Relaxed surfaces of CrFe7Mo12O48 (R3)

Miller indices refer to the conventional cell with roughly a = 9.1 Å, c = 47.6 Å. A slab's termination, or an adsorbate's site, needn't be the most stable one. Unless it was free, the lattice is the bulk crystal's, which may come from another functional.

A (10-14) slab (2 Cr, 14 Fe, 24 Mo and 96 O atoms, net moment 24 μB), relaxed in r2SCAN+U with the first 72 atoms held:
136
Lattice="9.1572 0 0 0 19.1561 0 0 0 27.9966" pbc="T T F"
Mo 7.158 1.454 9.435
Mo 7.143 11.023 9.432
Mo 6.578 6.24 9.482
Mo 6.584 15.794 9.472
O 0.698 8.251 9.866
O 0.72 17.818 9.859
O 4.275 3.428 10.036
O 4.281 13.008 10.033
O 6.176 9.864 10.342
O 6.201 0.293 10.351
O 5.361 7.142 10.37
O 5.337 16.66 10.355
O 7.89 2.622 10.544
O 7.888 12.18 10.545
O 7.635 5.434 10.646
O 7.635 14.987 10.641
Fe 0 4.118 10.844
Cr 4.579 8.852 10.881
Fe 0 13.673 10.859
Fe 4.579 18.404 10.898
O 1.565 2.907 10.974
O 1.247 5.697 11.043
O 1.575 12.473 10.987
O 1.231 15.265 11.061
Mo 3.291 2.689 11.3
Mo 1.32 7.444 11.3
Mo 3.305 12.257 11.296
Mo 1.299 17.012 11.313
O 3.663 0.968 11.371
O 3.685 10.537 11.359
O 3.001 7.903 11.518
O 2.974 17.469 11.577
O 5.374 8.65 12.648
O 0.358 7.931 12.705
O 0.308 17.506 12.694
O 5.425 18.194 12.673
O 3.718 3.424 12.839
O 8.859 4.119 12.805
O 3.74 12.993 12.83
O 8.851 13.686 12.82
O 6.19 4.141 13.923
O 6.189 13.731 13.945
O 5.478 1.492 14.134
O 5.499 11.081 14.142
Mo 7.866 4.6 14.188
Mo 5.838 9.355 14.188
Mo 7.867 14.183 14.205
Mo 5.853 18.93 14.209
O 7.933 6.345 14.443
O 7.932 15.929 14.446
O 7.566 9.11 14.486
O 7.582 18.718 14.525
Fe 4.579 3.224 14.606
Fe 4.579 12.799 14.608
Fe 0 17.527 14.649
Fe 0 7.943 14.652
O 1.527 6.635 14.881
O 1.523 16.214 14.875
O 1.233 9.452 15.004
O 1.267 19.012 14.969
O 2.961 11.749 15.15
O 2.96 2.18 15.173
O 3.828 4.964 15.166
O 3.807 14.533 15.156
O 4.854 8.619 15.458
O 4.87 18.187 15.475
O 8.451 3.795 15.641
O 8.453 13.387 15.664
Mo 2.579 5.832 16.048
Mo 2.564 15.401 16.045
Mo 2.006 1.015 16.085
Mo 1.999 10.618 16.095
O 0.79 4.209 6.107
O 0.792 13.775 6.12
O 4.175 9.173 6.305
O 4.18 18.768 6.291
O 1.517 9.389 7.32
O 1.516 18.955 7.298
O 0.826 6.721 7.422
O 0.814 16.288 7.426
Mo 1.265 4.971 7.531
Mo 1.266 14.543 7.541
Mo 3.252 0.234 7.556
O 3.479 2.029 7.627
Mo 3.257 9.809 7.569
O 3.49 11.605 7.623
O 3.054 4.746 7.752
O 3.059 14.328 7.756
Fe 0.089 8.371 8.077
Fe 0.092 17.95 8.078
Fe 4.514 3.572 8.162
Fe 4.515 13.152 8.155
O 6.112 2.314 8.301
O 6.111 11.893 8.297
O 5.804 5.067 8.394
O 5.827 14.629 8.364
O 8.318 0.517 8.485
O 7.533 7.37 8.513
O 8.298 10.087 8.476
O 7.535 16.952 8.532
O 0.334 4.248 8.878
O 0.345 13.818 8.891
O 3.816 9.083 9.099
O 3.811 18.657 9.083
O 5.36 2.965 16.415
O 5.323 12.565 16.424
O 8.793 7.802 16.615
O 8.798 17.38 16.613
O 0.846 1.951 17.036
O 1.625 4.677 16.992
O 0.835 11.564 17.027
O 1.586 14.253 16.975
O 3.325 7.008 17.149
O 3.045 0.154 17.223
O 3.042 9.76 17.234
O 3.322 16.562 17.153
Fe 4.639 8.491 17.339
Fe 9.064 3.678 17.429
Cr 9.08 13.261 17.412
Fe 4.636 18.053 17.354
O 6.08 7.296 17.746
O 5.696 10.02 17.85
O 6.08 16.875 17.757
O 5.679 0.44 17.875
Mo 5.909 2.235 17.947
Mo 5.912 11.819 17.931
Mo 7.871 7.077 17.964
O 8.288 14.888 18.024
Mo 7.873 16.639 17.952
O 8.325 5.332 18.072
O 7.646 2.665 18.21
O 7.647 12.259 18.153
O 4.977 2.86 19.206
O 5.009 12.419 19.224
O 8.345 7.844 19.386
O 8.367 17.362 19.391

A (10-14) slab (2 Cr, 14 Fe, 24 Mo and 96 O atoms, net moment 24 μB), relaxed in r2SCAN+U with the first 40 atoms held:
136
Lattice="9.1572 0 0 0 19.1561 0 0 0 27.9966" pbc="T T F"
O 8.345 7.844 6.111
O 8.367 17.362 6.106
O 4.977 2.86 6.291
O 5.009 12.419 6.273
O 7.646 2.665 7.287
O 7.647 12.259 7.344
O 8.325 5.332 7.425
Mo 7.871 7.077 7.533
O 8.288 14.888 7.473
Mo 7.873 16.639 7.545
O 5.679 0.44 7.622
Mo 5.909 2.235 7.551
O 5.696 10.02 7.647
Mo 5.912 11.819 7.566
O 6.08 16.875 7.74
O 6.08 7.296 7.751
Fe 9.064 3.678 8.068
Cr 9.08 13.261 8.085
Fe 4.636 18.053 8.143
Fe 4.639 8.491 8.158
O 3.045 0.154 8.274
O 3.325 7.008 8.348
O 3.042 9.76 8.264
O 3.322 16.562 8.344
O 0.846 1.951 8.461
O 1.625 4.677 8.505
O 0.835 11.564 8.47
O 1.586 14.253 8.522
O 8.793 7.802 8.882
O 8.798 17.38 8.884
O 5.36 2.965 9.082
O 5.323 12.565 9.073
Mo 2.006 1.015 9.412
Mo 2.579 5.832 9.449
Mo 1.999 10.618 9.402
Mo 2.564 15.401 9.452
O 8.453 13.387 9.833
O 8.451 3.795 9.856
O 4.854 8.619 10.039
O 4.87 18.187 10.022
O 2.985 2.14 10.341
O 3.836 4.961 10.312
O 3.809 14.527 10.327
O 2.973 11.723 10.362
O 1.185 9.486 10.494
O 1.195 19.056 10.524
O 1.52 6.627 10.617
O 1.521 16.213 10.62
Fe 4.589 3.211 10.843
Fe 9.147 7.939 10.797
Fe 4.586 12.787 10.847
Fe 9.141 17.525 10.797
O 7.56 18.72 11.034
O 7.913 6.332 11.104
O 7.552 9.12 11.055
O 7.912 15.915 11.105
Mo 7.847 4.592 11.341
Mo 7.848 14.175 11.324
Mo 5.837 18.916 11.347
O 5.463 1.469 11.45
Mo 5.832 9.342 11.36
O 5.484 11.057 11.443
O 6.172 4.138 11.587
O 6.171 13.728 11.564
O 3.63 3.462 12.577
O 3.661 13.022 12.6
O 0.4 7.921 12.748
O 8.768 4.121 12.767
O 8.76 13.689 12.752
O 0.353 17.49 12.754
O 5.4 8.612 12.895
O 5.424 18.166 12.876
O 2.999 17.424 13.925
O 3.623 0.97 13.972
O 3.022 7.873 13.985
O 3.663 10.538 14.01
Mo 3.225 2.675 14.085
Mo 3.242 12.243 14.105
Mo 1.314 16.992 14.14
Mo 1.335 7.43 14.155
O 1.248 5.69 14.413
O 1.523 12.434 14.441
O 1.223 15.255 14.405
O 1.513 2.878 14.454
Cr 4.555 8.889 14.658
Fe 4.545 18.442 14.664
Fe 9.138 4.131 14.768
Fe 9.137 13.678 14.757
O 7.657 5.504 15.005
O 7.648 15.036 15.023
O 7.925 2.61 15.147
O 7.935 12.15 15.133
O 6.113 0.404 15.206
O 6.101 9.957 15.221
O 4.236 3.431 15.348
O 5.393 7.243 15.303
O 5.382 16.763 15.318
O 4.221 13.023 15.374
O 0.66 8.275 15.566
O 0.683 17.846 15.567
Mo 7.088 1.471 16.214
Mo 6.593 6.296 16.177
Mo 7.088 11.03 16.213
Mo 6.597 15.84 16.196
O 3.716 9.182 16.373
O 3.699 18.755 16.389
O 0.401 4.257 16.676
O 0.412 13.821 16.665
O 8.212 0.478 17.142
Fe 4.466 3.602 17.234
O 5.797 5.071 17.176
O 7.553 7.377 17.192
O 8.206 10.049 17.159
O 5.808 14.636 17.225
O 7.559 16.951 17.178
O 6.025 2.343 17.324
O 6.04 11.924 17.316
Fe 4.468 13.174 17.265
Fe 0.114 8.386 17.396
Fe 0.113 17.966 17.387
O 3.11 4.848 17.721
O 3.108 14.415 17.746
O 3.339 2.134 17.799
O 3.372 11.694 17.83
Mo 3.175 0.341 17.929
Mo 3.197 9.897 17.92
Mo 1.334 5.025 18.001
Mo 1.328 14.596 17.998
O 0.9 6.769 18.068
O 0.896 16.341 18.054
O 1.477 9.44 18.206
O 1.463 19.022 18.223
O 4.171 9.296 19.16
O 4.158 18.928 19.176
O 0.88 13.868 19.449
O 0.907 4.289 19.454

A (10-14) slab with H2O added as an adsorbate (2 Cr, 14 Fe, 2 H, 24 Mo and 97 O atoms, net moment 24 μB), relaxed in r2SCAN+U with the first 40 atoms held:
139
Lattice="9.1572 0 0 0 19.1561 0 0 0 27.9966" pbc="T T F"
O 0.79 4.209 6.106
O 0.792 13.775 6.119
O 4.175 9.173 6.305
O 4.18 18.768 6.291
O 1.517 9.389 7.319
O 1.516 18.955 7.298
O 0.826 6.721 7.422
O 0.814 16.288 7.426
Mo 1.265 4.971 7.531
Mo 1.266 14.543 7.54
Mo 3.252 0.234 7.555
O 3.479 2.029 7.627
Mo 3.257 9.809 7.569
O 3.49 11.605 7.623
O 3.054 4.746 7.752
O 3.059 14.328 7.756
Fe 0.089 8.371 8.076
Fe 0.092 17.95 8.078
Fe 4.514 3.572 8.161
Fe 4.515 13.152 8.154
O 6.112 2.314 8.301
O 6.111 11.893 8.297
O 5.804 5.067 8.394
O 5.827 14.629 8.364
O 8.318 0.517 8.484
O 7.533 7.37 8.513
O 8.298 10.087 8.475
O 7.535 16.952 8.531
O 0.334 4.248 8.877
O 0.345 13.818 8.891
O 3.816 9.083 9.099
O 3.811 18.657 9.083
Mo 7.158 1.454 9.435
Mo 7.143 11.023 9.432
Mo 6.578 6.24 9.481
Mo 6.584 15.794 9.472
O 0.698 8.251 9.865
O 0.72 17.818 9.859
O 4.275 3.428 10.035
O 4.281 13.008 10.032
O 5.35 7.154 10.339
O 5.331 16.667 10.337
O 6.177 0.333 10.369
O 6.156 9.895 10.355
O 7.961 2.581 10.54
O 7.961 12.135 10.544
O 7.639 5.441 10.649
O 7.637 14.989 10.641
Fe 0.013 4.122 10.797
Fe 0.009 13.678 10.83
Cr 4.576 8.866 10.853
Fe 4.563 18.418 10.851
O 1.583 2.904 11.034
O 1.276 5.703 11.079
O 1.603 12.478 11.054
O 1.24 15.284 11.12
Mo 1.342 7.444 11.324
Mo 3.302 2.703 11.357
O 3.705 10.552 11.431
Mo 3.326 12.267 11.35
Mo 1.307 17.026 11.352
O 3.674 0.993 11.456
O 3.019 7.903 11.524
O 2.983 17.479 11.596
O 5.466 8.605 12.575
O 5.498 18.173 12.597
O 8.817 4.148 12.763
O 0.443 7.904 12.769
O 8.827 13.68 12.805
O 0.376 17.511 12.767
O 3.714 3.453 12.888
O 3.776 13.023 12.865
O 6.164 4.169 13.915
O 5.493 1.488 14.033
O 5.499 11.049 14.037
O 6.217 13.716 14.035
Mo 7.839 4.635 14.139
Mo 5.919 9.351 14.088
Mo 5.902 18.939 14.113
Mo 7.908 14.157 14.234
O 7.885 6.378 14.383
O 7.649 9.179 14.388
O 7.975 15.902 14.478
O 7.619 18.742 14.46
Fe 4.596 3.202 14.675
Fe 9.154 7.925 14.747
Fe 4.607 12.773 14.671
Fe 0.006 17.521 14.777
O 1.53 16.204 15.007
O 1.441 6.531 15.054
O 1.243 9.412 15.133
O 2.983 11.679 15.148
O 1.217 19.057 15.138
O 3.023 2.106 15.249
O 3.767 4.892 15.31
O 3.784 14.467 15.277
O 4.962 8.535 15.357
O 4.904 18.152 15.366
O 8.478 3.814 15.584
O 8.566 13.321 15.651
Mo 2.046 1.018 16.231
Mo 2.541 5.776 16.212
Mo 2.064 10.585 16.173
Mo 2.573 15.383 16.168
O 5.443 2.95 16.411
O 5.332 12.441 16.447
O 8.678 7.822 16.654
O 8.753 17.426 16.691
O 0.93 11.538 17.124
O 1.612 14.263 17.141
O 0.909 1.991 17.165
O 1.624 4.647 17.217
O 3.306 7.017 17.218
Fe 4.688 8.437 17.238
O 3.357 16.565 17.226
O 3.109 0.133 17.334
O 3.168 9.752 17.281
Fe 4.68 18.045 17.26
Fe 9.041 3.677 17.405
Cr 9.13 13.225 17.51
O 5.803 0.393 17.76
O 6.009 7.169 17.774
O 5.844 9.884 17.788
O 6.038 16.84 17.795
Mo 5.964 2.179 17.935
Mo 5.946 11.683 17.937
O 8.182 14.848 17.901
Mo 7.798 7.045 18.006
Mo 7.824 16.594 17.983
O 8.285 5.317 18.076
O 7.675 2.65 18.25
O 7.65 12.175 18.175
O 4.974 2.714 19.194
O 4.994 12.195 19.244
O 8.244 7.808 19.444
O 0.692 13.108 19.445
H 1.653 13.076 19.527
O 8.328 17.199 19.476
H 0.333 12.335 19.899

A (10-14) slab with H2O added as an adsorbate (2 Cr, 14 Fe, 2 H, 24 Mo and 97 O atoms, net moment 24 μB), relaxed in r2SCAN+U with the first 40 atoms held:
139
Lattice="9.1572 0 0 0 19.1561 0 0 0 27.9966" pbc="T T F"
O 8.345 7.844 6.111
O 8.367 17.362 6.106
O 4.977 2.86 6.291
O 5.009 12.419 6.273
O 7.646 2.665 7.287
O 7.647 12.259 7.344
O 8.325 5.332 7.425
Mo 7.871 7.077 7.533
O 8.288 14.888 7.473
Mo 7.873 16.639 7.545
O 5.679 0.44 7.622
Mo 5.909 2.235 7.551
O 5.696 10.02 7.647
Mo 5.912 11.819 7.566
O 6.08 16.875 7.74
O 6.08 7.296 7.751
Fe 9.064 3.678 8.068
Cr 9.08 13.261 8.085
Fe 4.636 18.053 8.143
Fe 4.639 8.491 8.158
O 3.045 0.154 8.274
O 3.325 7.008 8.348
O 3.042 9.76 8.264
O 3.322 16.562 8.344
O 0.846 1.951 8.461
O 1.625 4.677 8.505
O 0.835 11.564 8.47
O 1.586 14.253 8.522
O 8.793 7.802 8.882
O 8.798 17.38 8.884
O 5.36 2.965 9.082
O 5.323 12.565 9.073
Mo 2.006 1.015 9.412
Mo 2.579 5.832 9.449
Mo 1.999 10.618 9.402
Mo 2.564 15.401 9.452
O 8.453 13.387 9.833
O 8.451 3.795 9.856
O 4.854 8.619 10.039
O 4.87 18.187 10.022
O 2.986 2.141 10.336
O 3.838 4.961 10.309
O 3.811 14.528 10.325
O 2.973 11.723 10.364
O 1.188 9.485 10.494
O 1.196 19.057 10.527
O 1.528 6.631 10.624
O 1.518 16.211 10.618
Fe 4.589 3.212 10.841
Fe 0 7.937 10.822
Fe 4.59 12.786 10.846
Fe 9.14 17.528 10.794
O 7.556 9.114 11.046
O 7.559 18.723 11.041
O 7.945 6.321 11.143
O 7.892 15.927 11.079
Mo 7.85 4.577 11.348
Mo 7.849 14.188 11.316
Mo 5.835 18.917 11.348
O 5.461 1.47 11.45
Mo 5.837 9.34 11.352
O 5.488 11.056 11.446
O 6.167 4.142 11.585
O 6.179 13.722 11.571
O 3.606 3.448 12.566
O 3.672 13.04 12.6
O 8.787 13.736 12.739
O 8.763 4.054 12.76
O 0.383 7.969 12.796
O 0.351 17.465 12.752
O 5.393 8.581 12.869
O 5.417 18.171 12.879
O 3.652 10.519 13.94
O 2.988 17.462 13.938
O 3.654 0.994 14.027
O 3.005 7.873 14.013
Mo 3.224 2.694 14.094
Mo 3.242 12.223 14.081
Mo 1.31 17.004 14.15
Mo 1.317 7.424 14.195
O 1.238 5.668 14.354
O 1.522 12.425 14.418
O 1.254 15.268 14.442
O 1.511 2.867 14.475
Cr 4.556 8.888 14.615
Fe 0.001 13.691 14.737
Fe 4.557 18.442 14.676
Fe 9.141 4.132 14.753
O 7.633 5.476 14.934
O 7.912 12.192 15.048
O 7.685 15.072 15.025
O 6.124 9.956 15.141
O 6.134 0.39 15.217
O 7.926 2.612 15.196
O 4.233 3.509 15.323
O 5.372 7.236 15.268
O 5.391 16.753 15.311
O 4.222 12.954 15.378
O 0.651 17.877 15.555
O 0.687 8.163 15.674
Mo 6.58 6.276 16.114
Mo 7.114 11.034 16.125
Mo 7.078 1.468 16.242
Mo 6.609 15.842 16.196
O 3.762 9.252 16.334
O 3.725 18.716 16.418
O 0.401 4.316 16.663
O 0.416 13.778 16.657
O 8.277 10.076 17.035
O 7.545 7.355 17.108
O 8.196 0.483 17.187
Fe 4.449 3.624 17.212
O 5.797 5.068 17.152
O 5.832 14.61 17.204
O 7.547 16.955 17.2
O 5.98 2.332 17.33
O 6.072 11.886 17.27
Fe 4.501 13.148 17.256
Fe 0.106 17.965 17.383
Fe 0.095 8.399 17.553
O 3.272 2.15 17.688
O 3.125 14.392 17.702
O 3.107 4.864 17.765
Mo 3.162 0.363 17.912
Mo 3.301 9.881 17.927
O 3.445 11.683 17.924
Mo 1.323 5.008 18.032
Mo 1.347 14.582 17.963
O 0.915 16.327 17.99
O 0.866 6.735 18.211
O 1.6 9.397 18.226
O 1.462 19.009 18.224
O 4.344 9.223 19.096
O 4.149 19.05 19.198
O 0.888 4.197 19.448
H 7.302 8.673 19.385
O 0.911 13.884 19.434
O 8.265 8.631 19.457
H 8.462 7.887 20.039

A (10-14) slab with H2O added as an adsorbate (2 Cr, 14 Fe, 2 H, 24 Mo and 97 O atoms, net moment 24 μB), relaxed in r2SCAN+U with the first 40 atoms held:
139
Lattice="9.1572 0 0 0 19.1561 0 0 0 27.9966" pbc="T T F"
O 0.79 4.209 6.106
O 0.792 13.775 6.119
O 4.175 9.173 6.305
O 4.18 18.768 6.291
O 1.517 9.389 7.319
O 1.516 18.955 7.298
O 0.826 6.721 7.422
O 0.814 16.288 7.426
Mo 1.265 4.971 7.531
Mo 1.266 14.543 7.54
Mo 3.252 0.234 7.555
O 3.479 2.029 7.627
Mo 3.257 9.809 7.569
O 3.49 11.605 7.623
O 3.054 4.746 7.752
O 3.059 14.328 7.756
Fe 0.089 8.371 8.076
Fe 0.092 17.95 8.078
Fe 4.514 3.572 8.161
Fe 4.515 13.152 8.154
O 6.112 2.314 8.301
O 6.111 11.893 8.297
O 5.804 5.067 8.394
O 5.827 14.629 8.364
O 8.318 0.517 8.484
O 7.533 7.37 8.513
O 8.298 10.087 8.475
O 7.535 16.952 8.531
O 0.334 4.248 8.877
O 0.345 13.818 8.891
O 3.816 9.083 9.099
O 3.811 18.657 9.083
Mo 7.158 1.454 9.435
Mo 7.143 11.023 9.432
Mo 6.578 6.24 9.481
Mo 6.584 15.794 9.472
O 0.698 8.251 9.865
O 0.72 17.818 9.859
O 4.275 3.428 10.035
O 4.281 13.008 10.032
O 5.348 7.153 10.339
O 5.338 16.669 10.348
O 6.172 0.331 10.355
O 6.155 9.896 10.355
O 7.961 2.579 10.542
O 7.962 12.134 10.542
O 7.637 5.441 10.649
O 7.637 14.985 10.638
Fe 0.011 4.121 10.793
Fe 0.011 13.676 10.819
Cr 4.575 8.864 10.853
Fe 4.564 18.422 10.858
O 1.586 2.92 11.051
O 1.267 5.709 11.089
O 1.603 12.479 11.053
O 1.227 15.288 11.135
Mo 1.334 7.449 11.331
O 3.662 0.993 11.449
Mo 3.307 2.705 11.359
O 3.702 10.548 11.426
Mo 3.325 12.263 11.351
Mo 1.302 17.032 11.358
O 3.014 7.906 11.528
O 2.98 17.478 11.599
O 5.465 8.599 12.575
O 5.509 18.254 12.596
O 8.795 4.135 12.75
O 0.436 7.909 12.779
O 8.803 13.651 12.793
O 0.365 17.526 12.77
O 3.754 3.446 12.884
O 3.765 12.997 12.879
O 6.174 4.099 13.984
O 6.183 13.695 14.005
Mo 7.845 4.6 14.15
Mo 5.905 9.321 14.103
O 5.483 11.02 14.069
O 5.438 1.434 14.206
Mo 7.873 14.123 14.209
Mo 5.825 18.868 14.199
O 7.877 6.342 14.399
O 7.633 9.147 14.415
O 7.968 15.854 14.475
O 7.542 18.596 14.554
Fe 4.563 3.175 14.704
Fe 4.587 12.74 14.698
Fe 9.144 7.901 14.763
Fe 9.155 17.496 14.775
O 1.517 16.149 14.941
O 1.435 6.522 15.042
O 2.903 2.152 15.17
O 1.22 9.396 15.189
O 2.968 11.652 15.181
O 4.683 17.973 15.23
O 1.182 19.029 15.185
O 3.765 4.908 15.277
O 3.765 14.428 15.304
O 4.941 8.483 15.352
O 8.541 3.763 15.56
O 8.518 13.266 15.637
Mo 2.522 15.345 16.147
Mo 2.059 1.016 16.214
Mo 2.537 5.765 16.197
Mo 2.059 10.561 16.221
O 5.239 2.978 16.54
O 5.351 12.427 16.461
O 8.675 7.748 16.672
O 8.862 17.277 16.728
O 6.082 0.248 17.034
O 1.537 14.224 17.099
O 3.244 0.19 17.232
O 0.968 1.954 17.239
O 1.63 4.622 17.197
O 3.294 6.996 17.218
Fe 4.694 8.398 17.241
O 0.933 11.524 17.18
O 3.259 16.534 17.229
O 6.059 16.539 17.207
Fe 4.669 17.91 17.196
O 3.18 9.725 17.303
Fe 9.064 3.628 17.386
Cr 9.075 13.176 17.427
Mo 6.025 1.9 17.727
O 5.87 9.839 17.747
O 6.001 7.115 17.782
Mo 7.723 16.475 17.848
Mo 5.97 11.635 17.937
Mo 7.788 6.964 18.014
O 7.663 2.527 18.098
O 8.262 5.225 18.079
O 8.225 14.767 18.071
O 7.677 12.137 18.183
O 5.119 1.785 19.17
O 5.037 12.115 19.259
O 7.668 17.293 19.347
O 4.879 18.143 19.266
O 8.235 7.707 19.459
H 4.793 19.09 19.499
H 5.774 17.875 19.553

A (10-14) slab with H2O added as an adsorbate (2 Cr, 14 Fe, 2 H, 24 Mo and 97 O atoms, net moment 24 μB), relaxed in r2SCAN+U with the first 40 atoms held:
139
Lattice="9.1572 0 0 0 19.1561 0 0 0 27.9966" pbc="T T F"
O 8.345 7.844 6.111
O 8.367 17.362 6.106
O 4.977 2.86 6.291
O 5.009 12.419 6.273
O 7.646 2.665 7.287
O 7.647 12.259 7.344
O 8.325 5.332 7.425
Mo 7.871 7.077 7.533
O 8.288 14.888 7.473
Mo 7.873 16.639 7.545
O 5.679 0.44 7.622
Mo 5.909 2.235 7.551
O 5.696 10.02 7.647
Mo 5.912 11.819 7.566
O 6.08 16.875 7.74
O 6.08 7.296 7.751
Fe 9.064 3.678 8.068
Cr 9.08 13.261 8.085
Fe 4.636 18.053 8.143
Fe 4.639 8.491 8.158
O 3.045 0.154 8.274
O 3.325 7.008 8.348
O 3.042 9.76 8.264
O 3.322 16.562 8.344
O 0.846 1.951 8.461
O 1.625 4.677 8.505
O 0.835 11.564 8.47
O 1.586 14.253 8.522
O 8.793 7.802 8.882
O 8.798 17.38 8.884
O 5.36 2.965 9.082
O 5.323 12.565 9.073
Mo 2.006 1.015 9.412
Mo 2.579 5.832 9.449
Mo 1.999 10.618 9.402
Mo 2.564 15.401 9.452
O 8.453 13.387 9.833
O 8.451 3.795 9.856
O 4.854 8.619 10.039
O 4.87 18.187 10.022
O 2.985 2.141 10.34
O 3.838 4.962 10.31
O 3.809 14.527 10.327
O 2.973 11.722 10.362
O 1.187 9.485 10.495
O 1.196 19.056 10.526
O 1.518 6.625 10.617
O 1.523 16.215 10.622
Fe 4.59 3.21 10.842
Fe 9.147 7.94 10.795
Fe 4.587 12.788 10.846
Fe 9.146 17.524 10.815
O 7.559 18.718 11.035
O 7.899 6.341 11.087
O 7.556 9.124 11.053
O 7.919 15.915 11.112
Mo 7.844 4.601 11.333
Mo 7.85 14.173 11.325
Mo 5.836 18.915 11.344
Mo 5.835 9.343 11.358
O 5.486 11.057 11.441
O 5.462 1.468 11.452
O 6.173 4.135 11.592
O 6.172 13.729 11.564
O 3.621 3.467 12.57
O 3.667 13.017 12.602
O 0.402 7.906 12.749
O 8.784 4.148 12.751
O 8.763 13.68 12.75
O 0.327 17.504 12.788
O 5.405 8.613 12.894
O 5.409 18.148 12.862
O 3.622 0.969 13.949
O 3.029 7.868 13.976
O 3.656 10.525 14.004
O 2.956 17.45 13.975
Mo 3.214 2.669 14.071
Mo 3.242 12.232 14.103
Mo 1.345 7.417 14.151
Mo 1.27 17.006 14.195
O 1.5 2.859 14.44
O 1.278 5.676 14.407
O 1.523 12.428 14.435
O 1.207 15.258 14.426
Fe 4.537 18.43 14.639
Fe 9.148 4.139 14.744
Cr 4.559 8.886 14.652
Fe 9.143 13.68 14.756
O 7.693 5.545 15
O 7.646 15.031 15.018
O 7.87 2.667 15.067
O 7.925 12.151 15.124
O 6.124 0.391 15.162
O 6.097 9.959 15.222
O 4.226 3.418 15.339
O 5.405 7.244 15.3
O 5.355 16.743 15.288
O 4.22 13.002 15.379
O 0.671 8.253 15.567
O 0.638 17.815 15.636
Mo 7.094 1.49 16.14
Mo 6.608 6.303 16.173
Mo 7.094 11.027 16.209
Mo 6.575 15.833 16.174
O 3.716 9.161 16.369
O 3.728 18.784 16.381
O 0.406 4.231 16.66
O 0.413 13.776 16.67
O 8.278 0.549 17.033
O 8.226 10.044 17.137
Fe 4.485 3.597 17.216
O 5.818 5.056 17.153
O 7.548 7.383 17.209
O 5.797 14.628 17.212
O 7.505 16.962 17.159
O 6.033 2.319 17.294
O 6.053 11.914 17.327
Fe 4.475 13.151 17.267
Fe 0.119 8.373 17.393
Fe 0.073 17.973 17.529
O 3.117 4.84 17.702
O 3.363 2.136 17.826
O 3.379 11.664 17.833
O 3.114 14.376 17.773
Mo 3.235 0.341 17.935
Mo 3.204 9.87 17.921
Mo 1.34 4.999 17.983
Mo 1.328 14.565 17.995
O 0.917 16.308 18.017
O 0.894 6.739 18.059
O 1.484 9.41 18.217
O 1.535 19.014 18.268
O 4.276 18.929 19.149
O 4.185 9.267 19.156
O 0.92 4.249 19.435
O 0.86 13.868 19.458
O 8.309 18.225 19.459
H 7.345 18.267 19.451
H 8.619 19.025 19.897
